Relaxed structures: Pm-3m ZrIr3(110) on Pm-3m SrTiO3(100)

2 cells of ZrIr3(110) on 3 of SrTiO3(100), with [001] along [010]; the film is strained by +5.0% and −1.0% in the plane and −0.4% along its normal. The learned potential PET-MAD placed the film on the substrate, for up to three pairs of terminations. DFT then relaxed up to 6 Å on each side of the interface, with the rest of the substrate held and the rest of the film rigid, and the same atoms of each slab alone.

The interface (30 Ir, 45 O, 15 Sr, 15 Ti and 10 Zr atoms), relaxed in r2SCAN+rVV10:
115
Lattice="3.902 0 0 0 11.7059 0 0 0 44.8" pbc="T T F"
O 1.948 1.948 6.53
O 1.948 5.85 6.53
O 1.948 9.752 6.53
Sr 0.004 0.002 6.739
Sr 0.004 3.904 6.739
Sr 0.004 7.806 6.739
Ti 1.952 1.952 8.431
Ti 1.952 5.854 8.431
Ti 1.952 9.756 8.431
O 3.901 1.949 8.476
O 1.95 3.9 8.475
O 3.901 5.851 8.476
O 1.95 7.802 8.475
O 3.901 9.753 8.476
O 1.95 11.704 8.475
O 1.95 1.949 10.442
O 1.95 5.851 10.442
O 1.95 9.753 10.442
Sr 0.002 0.001 10.484
Sr 0.002 3.903 10.484
Sr 0.002 7.805 10.484
O 1.951 0 12.377
O 0 1.951 12.377
Ti 1.951 1.951 12.377
O 1.951 3.902 12.377
O 0 5.853 12.377
Ti 1.951 5.853 12.377
O 1.951 7.804 12.377
O 0 9.755 12.377
Ti 1.951 9.755 12.377
Sr 0 0 14.328
O 1.951 1.951 14.328
Sr 0 3.902 14.328
O 1.951 5.853 14.328
Sr 0 7.804 14.328
O 1.951 9.755 14.328
O 1.951 0 16.279
O 0 1.951 16.279
Ti 1.951 1.951 16.279
O 1.951 3.902 16.279
O 0 5.853 16.279
Ti 1.951 5.853 16.279
O 1.951 7.804 16.279
O 0 9.755 16.279
Ti 1.951 9.755 16.279
Sr 0 0 18.23
O 1.951 1.951 18.23
Sr 0 3.902 18.23
O 1.951 5.853 18.23
Sr 0 7.804 18.23
O 1.951 9.755 18.23
Ti 1.951 1.933 20.16
O 0 1.955 20.176
O 1.951 3.9 20.226
O 0 5.847 20.176
Ti 1.952 5.879 20.163
O 1.951 7.811 20.158
O 0 9.754 20.196
Ti 1.951 9.759 20.207
O 1.951 11.698 20.158
Sr 0 3.903 22.021
O 1.951 1.838 22.115
O 1.951 5.969 22.116
Sr 0 7.841 22.124
Sr 0 11.669 22.126
O 1.951 9.76 22.169
O 1.951 3.905 23.759
Ti 1.95 2.042 24.012
Ti 1.95 5.745 24.015
O 0.001 9.771 23.985
O 0 1.9 24.057
O 0 5.921 24.059
Ti 1.951 9.74 24.224
O 1.952 0.092 24.295
O 1.952 7.735 24.277
Zr 3.9 0.763 25.938
Zr 3.9 7.052 25.938
Ir 3.901 9.761 26.044
Ir 3.9 3.907 26.147
Ir 1.95 2.275 27.183
Ir 1.95 5.545 27.18
Ir 1.949 8.398 27.416
Ir 1.949 11.129 27.417
Ir 3.901 0.997 28.67
Zr 3.9 3.91 28.703
Ir 3.9 6.823 28.67
Zr 3.901 9.763 28.849
Ir 1.949 2.453 30.064
Ir 1.949 5.366 30.064
Ir 1.949 8.279 30.129
Ir 1.949 11.247 30.129
Zr 3.901 0.983 31.495
Ir 3.9 3.91 31.495
Zr 3.901 6.836 31.495
Ir 3.9 9.763 31.495
Ir 1.95 2.449 32.881
Ir 1.949 5.372 32.885
Ir 1.95 8.302 32.881
Ir 1.949 11.225 32.885
Ir 0.001 0.984 34.265
Zr 3.899 3.912 34.268
Ir 0.001 6.837 34.265
Zr 3.899 9.764 34.268
Ir 1.95 2.413 35.643
Ir 1.949 5.409 35.643
Ir 1.95 8.266 35.643
Ir 1.949 11.262 35.643
Zr 3.9 0.987 37.096
Ir 0.003 3.912 37.054
Zr 3.9 6.84 37.096
Ir 0.003 9.765 37.054
Ir 1.95 2.533 38.267
Ir 1.953 5.297 38.267
Ir 1.95 8.386 38.267
Ir 1.953 11.15 38.267

The strained slab of Pm-3m ZrIr3(110) alone (30 Ir and 10 Zr atoms), relaxed in r2SCAN+rVV10:
40
Lattice="3.902 0 0 0 11.7059 0 0 0 25.6" pbc="T T F"
Zr 3.898 1.002 6.714
Zr 3.898 6.855 6.714
Ir 3.898 3.927 6.756
Ir 3.898 9.78 6.756
Ir 1.946 2.474 7.924
Ir 1.947 5.381 7.923
Ir 1.947 8.326 7.924
Ir 1.947 11.234 7.923
Ir 3.897 1.001 9.328
Ir 3.897 6.854 9.328
Zr 3.898 3.929 9.403
Zr 3.898 9.782 9.403
Ir 1.947 2.457 10.744
Ir 1.947 5.399 10.744
Ir 1.947 8.309 10.744
Ir 1.947 11.253 10.744
Zr 3.898 1.001 12.133
Ir 3.897 3.929 12.133
Zr 3.898 6.854 12.133
Ir 3.897 9.782 12.133
Ir 1.947 2.467 13.52
Ir 1.946 5.391 13.523
Ir 1.947 8.32 13.52
Ir 1.946 11.244 13.523
Ir 3.9 1.002 14.903
Zr 3.896 3.93 14.906
Ir 3.9 6.856 14.903
Zr 3.896 9.783 14.906
Ir 1.947 2.431 16.281
Ir 1.946 5.427 16.281
Ir 1.947 8.284 16.281
Ir 1.946 11.28 16.281
Zr 3.897 1.006 17.735
Ir 0 3.931 17.692
Zr 3.897 6.859 17.735
Ir 0 9.784 17.692
Ir 1.948 2.551 18.905
Ir 1.95 5.315 18.905
Ir 1.948 8.404 18.905
Ir 1.95 11.168 18.905

The interface (30 Ir, 45 O, 15 Sr, 15 Ti and 10 Zr atoms), relaxed in r2SCAN+rVV10:
115
Lattice="3.902 0 0 0 11.7059 0 0 0 44.8" pbc="T T F"
O 1.948 1.948 6.569
O 1.948 5.85 6.569
O 1.948 9.752 6.569
Sr 0.004 0.002 6.778
Sr 0.004 3.904 6.778
Sr 0.004 7.806 6.778
O 3.901 1.949 8.516
Ti 1.952 1.952 8.47
O 1.95 3.9 8.515
Ti 1.952 5.854 8.47
O 3.901 5.851 8.516
O 1.95 7.802 8.515
Ti 1.952 9.756 8.47
O 3.901 9.753 8.516
O 1.95 11.704 8.515
Sr 0.002 0.001 10.523
O 1.95 1.949 10.481
Sr 0.002 3.903 10.523
O 1.95 5.851 10.481
Sr 0.002 7.805 10.523
O 1.95 9.753 10.481
O 1.951 0 12.416
O 0 1.951 12.416
Ti 1.951 1.951 12.416
O 1.951 3.902 12.416
O 0 5.853 12.416
Ti 1.951 5.853 12.416
O 1.951 7.804 12.416
O 0 9.755 12.416
Ti 1.951 9.755 12.416
Sr 0 0 14.367
O 1.951 1.951 14.367
Sr 0 3.902 14.367
O 1.951 5.853 14.367
Sr 0 7.804 14.367
O 1.951 9.755 14.367
O 1.951 0 16.318
O 0 1.951 16.318
Ti 1.951 1.951 16.318
O 1.951 3.902 16.318
O 0 5.853 16.318
Ti 1.951 5.853 16.318
O 1.951 7.804 16.318
O 0 9.755 16.318
Ti 1.951 9.755 16.318
Sr 0 0 18.269
O 1.951 1.951 18.269
Sr 0 3.902 18.269
O 1.951 5.853 18.269
Sr 0 7.804 18.269
O 1.951 9.755 18.269
O 1.95 7.82 20.149
O 0.001 1.95 20.196
Ti 1.959 1.931 20.229
O 0.003 5.849 20.204
Ti 1.958 5.866 20.222
Ti 1.959 9.751 20.208
O 3.898 9.754 20.238
O 1.946 11.677 20.196
O 1.954 3.911 20.3
O 1.955 1.775 22.132
Sr 0.013 3.902 22.103
Sr 0.013 7.79 22.072
O 1.959 6.103 22.166
O 1.936 9.684 22.223
Sr 0.019 11.7 22.156
O 1.956 3.911 23.735
O 3.894 2.044 23.934
O 3.861 9.475 23.934
O 0.011 5.862 24.017
Ti 1.983 2.058 24.086
Ti 1.99 5.75 24.113
Ti 1.951 9.766 24.166
O 1.786 11.655 24.216
O 1.888 7.739 24.793
Ir 0.312 8.754 25.917
Ir 0.182 2.54 25.962
Ir 0.15 5.268 25.96
Ir 0.382 11.427 25.986
Zr 2.142 7.011 27.079
Ir 2.098 4.055 27.249
Ir 2.287 10.001 27.18
Zr 2.193 1.185 27.326
Ir 0.22 5.62 28.581
Ir 0.256 8.444 28.563
Ir 0.226 2.606 28.665
Ir 0.232 11.399 28.655
Ir 2.188 1.169 30.035
Zr 2.179 4.109 30.009
Ir 2.188 7.036 29.954
Zr 2.197 9.93 30.019
Ir 0.236 2.631 31.39
Ir 0.237 5.561 31.387
Ir 0.236 8.484 31.39
Ir 0.237 11.414 31.387
Zr 2.188 1.169 32.777
Ir 2.187 4.096 32.776
Zr 2.188 7.021 32.777
Ir 2.187 9.949 32.776
Ir 0.237 2.619 34.17
Ir 0.236 5.571 34.17
Ir 0.237 8.472 34.17
Ir 0.236 11.424 34.17
Zr 2.187 4.096 35.518
Zr 2.187 9.949 35.518
Ir 2.188 1.167 35.578
Ir 2.188 7.02 35.578
Ir 0.237 2.61 36.995
Ir 0.236 5.573 36.992
Ir 0.237 8.463 36.995
Ir 0.236 11.426 36.992
Ir 2.188 4.088 38.149
Ir 2.188 9.941 38.149
Zr 2.189 1.168 38.214
Zr 2.189 7.021 38.214

The strained slab of Pm-3m ZrIr3(110) alone (30 Ir and 10 Zr atoms), relaxed in r2SCAN+rVV10:
40
Lattice="3.902 0 0 0 11.7059 0 0 0 25.6" pbc="T T F"
Ir 0.267 2.66 6.686
Ir 0.267 5.484 6.685
Ir 0.267 8.513 6.686
Ir 0.267 11.337 6.685
Zr 2.218 1.145 7.892
Ir 2.218 4.072 7.936
Zr 2.218 6.998 7.892
Ir 2.218 9.925 7.936
Ir 0.267 2.597 9.316
Ir 0.267 5.546 9.316
Ir 0.267 8.45 9.316
Ir 0.267 11.399 9.316
Ir 2.217 1.145 10.694
Zr 2.218 4.071 10.715
Ir 2.217 6.998 10.694
Zr 2.218 9.924 10.715
Ir 0.266 2.607 12.082
Ir 0.267 5.536 12.078
Ir 0.266 8.46 12.082
Ir 0.267 11.389 12.078
Zr 2.218 1.144 13.468
Ir 2.217 4.071 13.468
Zr 2.218 6.997 13.468
Ir 2.217 9.924 13.468
Ir 0.267 2.594 14.861
Ir 0.266 5.546 14.862
Ir 0.267 8.447 14.861
Ir 0.266 11.399 14.862
Zr 2.217 4.071 16.209
Zr 2.217 9.924 16.209
Ir 2.218 1.143 16.27
Ir 2.218 6.995 16.27
Ir 0.267 2.586 17.686
Ir 0.266 5.548 17.683
Ir 0.267 8.439 17.686
Ir 0.266 11.401 17.683
Ir 2.218 4.064 18.84
Ir 2.218 9.917 18.84
Zr 2.219 1.143 18.905
Zr 2.219 6.997 18.905

The interface (30 Ir, 45 O, 15 Sr, 15 Ti and 10 Zr atoms), relaxed in r2SCAN+rVV10:
115
Lattice="3.902 0 0 0 11.7059 0 0 0 46.08" pbc="T T F"
O 1.989 0.035 7.084
O 0.046 1.98 7.09
O 1.989 3.937 7.084
O 0.046 5.881 7.09
O 1.989 7.839 7.084
O 0.046 9.783 7.09
Ti 1.89 1.905 7.178
Ti 1.89 5.806 7.178
Ti 1.89 9.708 7.178
Sr 3.867 3.886 8.918
Sr 3.867 7.787 8.918
Sr 3.867 11.69 8.918
O 1.97 1.957 9.018
O 1.97 5.859 9.018
O 1.97 9.761 9.018
O 1.979 0.001 10.969
Ti 1.908 1.948 10.986
O 0.022 1.952 10.969
O 1.979 3.902 10.969
Ti 1.908 5.85 10.986
O 0.022 5.854 10.969
O 1.979 7.804 10.969
O 0.022 9.756 10.969
Ti 1.908 9.752 10.986
Sr 0 0 12.908
O 1.951 1.951 12.908
Sr 0 3.902 12.908
O 1.951 5.853 12.908
Sr 0 7.804 12.908
O 1.951 9.755 12.908
O 1.951 0 14.859
O 0 1.951 14.859
Ti 1.951 1.951 14.859
O 1.951 3.902 14.859
O 0 5.853 14.859
Ti 1.951 5.853 14.859
O 1.951 7.804 14.859
O 0 9.755 14.859
Ti 1.951 9.755 14.859
Sr 0 0 16.81
O 1.951 1.951 16.81
Sr 0 3.902 16.81
O 1.951 5.853 16.81
Sr 0 7.804 16.81
O 1.951 9.755 16.81
O 1.951 0 18.761
O 0 1.951 18.761
Ti 1.951 1.951 18.761
O 1.951 3.902 18.761
O 0 5.853 18.761
Ti 1.951 5.853 18.761
O 1.951 7.804 18.761
O 0 9.755 18.761
Ti 1.951 9.755 18.761
Sr 0 0.022 20.674
O 1.951 1.987 20.718
Sr 0 3.891 20.697
O 1.951 5.814 20.723
Sr 0 7.788 20.669
O 1.951 9.742 20.686
O 1.951 7.809 22.587
O 0 9.748 22.633
Ti 1.951 9.762 22.612
O 1.951 11.685 22.55
Ti 1.951 1.924 22.705
O 0 1.957 22.675
O 0 5.842 22.672
Ti 1.951 5.862 22.692
O 1.951 3.894 22.79
Sr 0 7.842 24.396
Sr 0 3.922 24.493
Sr 0 11.65 24.467
O 1.951 1.693 24.617
O 1.951 6.028 24.634
O 1.951 9.774 24.588
Ir 1.951 9.878 26.608
Ir 1.951 1.195 26.659
Ir 1.951 6.558 26.689
Ir 1.951 3.907 26.93
Zr 0 8.302 27.99
Ir 0 11.233 27.96
Zr 0 2.392 28.119
Ir 0 5.353 28.077
Ir 1.951 0.932 29.413
Ir 1.951 6.879 29.382
Ir 1.951 9.761 29.353
Ir 1.951 3.898 29.505
Ir 0 2.395 30.841
Zr 0 5.392 30.834
Ir 0 8.309 30.768
Zr 0 11.2 30.784
Ir 1.952 0.974 32.19
Ir 1.951 3.897 32.193
Ir 1.952 6.827 32.19
Ir 1.951 9.751 32.193
Zr 0 2.435 33.58
Ir 0 5.362 33.579
Zr 0 8.288 33.58
Ir 0 11.215 33.579
Ir 1.951 0.984 34.974
Ir 1.952 3.885 34.973
Ir 1.951 6.837 34.974
Ir 1.952 9.738 34.973
Zr 0 5.362 36.321
Zr 0 11.215 36.321
Ir 0.001 2.433 36.382
Ir 0.001 8.286 36.382
Ir 1.951 0.986 37.795
Ir 1.952 3.877 37.798
Ir 1.951 6.839 37.795
Ir 1.952 9.729 37.798
Zr 0.002 2.434 39.017
Ir 0.001 5.354 38.952
Zr 0.002 8.287 39.017
Ir 0.001 11.207 38.952
